Relaxed structures: Fe(110) on TaN(110) (rock salt structure)

The metal film is strained to fit the substrate, and the learned potential PET-MAD placed it. DFT then relaxed the substrate's upper half and the film's two nearest planes, with the rest of the film rigid.

The substrate's slab alone (24 N and 24 Ta atoms), relaxed in r2SCAN+rVV10:
48
Lattice="6.2042 4.387 0 -6.2042 4.387 0 0 0 26.174" pbc="T T F"
N -3.102 2.274 5.5
N 0 2.274 5.5
N 3.102 2.274 5.5
N 0 6.661 5.5
Ta 0 0.008 5.679
Ta -3.102 4.395 5.679
Ta 0 4.395 5.679
Ta 3.102 4.395 5.679
Ta -1.551 2.477 6.866
Ta 1.551 2.477 6.866
Ta -1.551 6.864 6.866
Ta 1.551 6.864 6.866
N -4.653 4.756 7.075
N -1.551 4.756 7.075
N 1.551 4.756 7.075
N 4.653 4.756 7.075
Ta 0 0 8.581
N -3.102 2.193 8.581
N 0 2.193 8.581
N 3.102 2.193 8.581
Ta -3.102 4.387 8.581
Ta 0 4.387 8.581
Ta 3.102 4.387 8.581
N 0 6.58 8.581
Ta -1.562 2.487 10.02
Ta 1.562 2.487 10.019
N -4.668 4.679 10.114
N 4.667 4.679 10.114
Ta -1.561 6.854 10.05
Ta 1.561 6.854 10.052
N -1.552 4.667 10.163
N 1.552 4.667 10.165
N -3.069 2.352 11.611
N 3.072 2.352 11.61
N 0.002 2.46 11.602
N 0 6.684 11.61
Ta -0.001 0.202 11.815
Ta -3.182 4.552 11.847
Ta 0.002 4.558 11.947
Ta 3.186 4.551 11.85
Ta -1.551 2.135 13.1
Ta 1.553 2.137 13.095
N -1.582 4.58 13.066
N 1.584 4.579 13.068
Ta -1.573 6.991 13.067
Ta 1.578 6.99 13.067
N -4.647 4.561 13.479
N 4.65 4.561 13.484

The substrate's slab alone (24 N and 24 Ta atoms), relaxed in r2SCAN+rVV10:
48
Lattice="6.2042 4.387 0 -6.2042 4.387 0 0 0 26.174" pbc="T T F"
N -3.102 2.274 5.5
N 0 2.274 5.5
N 3.102 2.274 5.5
N 0 6.661 5.5
Ta 0 0.008 5.679
Ta -3.102 4.395 5.679
Ta 0 4.395 5.679
Ta 3.102 4.395 5.679
Ta -1.551 2.477 6.866
Ta 1.551 2.477 6.866
Ta -1.551 6.864 6.866
Ta 1.551 6.864 6.866
N -4.653 4.756 7.075
N -1.551 4.756 7.075
N 1.551 4.756 7.075
N 4.653 4.756 7.075
Ta 0 0 8.581
N -3.102 2.193 8.581
N 0 2.193 8.581
N 3.102 2.193 8.581
Ta -3.102 4.387 8.581
Ta 0 4.387 8.581
Ta 3.102 4.387 8.581
N 0 6.58 8.581
Ta -1.552 2.45 10.081
Ta 1.55 2.45 10.081
N -4.653 4.66 10.104
N -1.55 4.66 10.104
N 1.552 4.66 10.104
N 4.654 4.66 10.104
Ta -1.552 6.837 10.081
Ta 1.55 6.837 10.081
N 0 2.1 11.582
N -3.102 6.487 11.582
N 0 6.487 11.582
N 3.102 6.487 11.582
Ta -3.102 4.379 11.812
Ta 0 4.379 11.812
Ta 3.103 4.379 11.812
Ta 0.001 8.766 11.812
Ta -1.551 2.441 12.995
Ta 1.551 2.441 12.995
Ta -1.551 6.828 12.995
Ta 1.551 6.828 12.995
N -4.653 4.579 13.182
N -1.551 4.579 13.182
N 1.551 4.579 13.182
N 4.654 4.579 13.182

The strained film alone (36 Fe atoms), relaxed in r2SCAN+rVV10:
36
Lattice="6.2042 4.387 0 -6.2042 4.387 0 0 0 26.174" pbc="T T F"
Fe 1.369 1.048 15.619
Fe -0.699 2.51 15.619
Fe 2.058 3.485 15.619
Fe -2.767 3.972 15.619
Fe 4.816 4.46 15.619
Fe -0.01 4.947 15.619
Fe 2.748 5.922 15.619
Fe -2.078 6.41 15.619
Fe 0.679 7.384 15.619
Fe -0.014 0.573 17.553
Fe -2.082 2.035 17.553
Fe 0.675 3.01 17.553
Fe -4.15 3.497 17.553
Fe 3.433 3.985 17.553
Fe -1.393 4.472 17.553
Fe 1.365 5.447 17.553
Fe -3.461 5.934 17.553
Fe -0.703 6.909 17.553
Fe 1.369 1.047 19.539
Fe -0.699 2.509 19.539
Fe 2.058 3.484 19.539
Fe -2.767 3.972 19.539
Fe 4.816 4.459 19.539
Fe -0.01 4.946 19.539
Fe 2.748 5.921 19.539
Fe -2.078 6.409 19.539
Fe 0.68 7.384 19.539
Fe -0.01 0.56 21.558
Fe -2.078 2.022 21.558
Fe 0.68 2.997 21.558
Fe -4.146 3.484 21.558
Fe 3.437 3.972 21.558
Fe -1.388 4.459 21.558
Fe 1.369 5.434 21.558
Fe -3.456 5.921 21.558
Fe -0.699 6.896 21.558
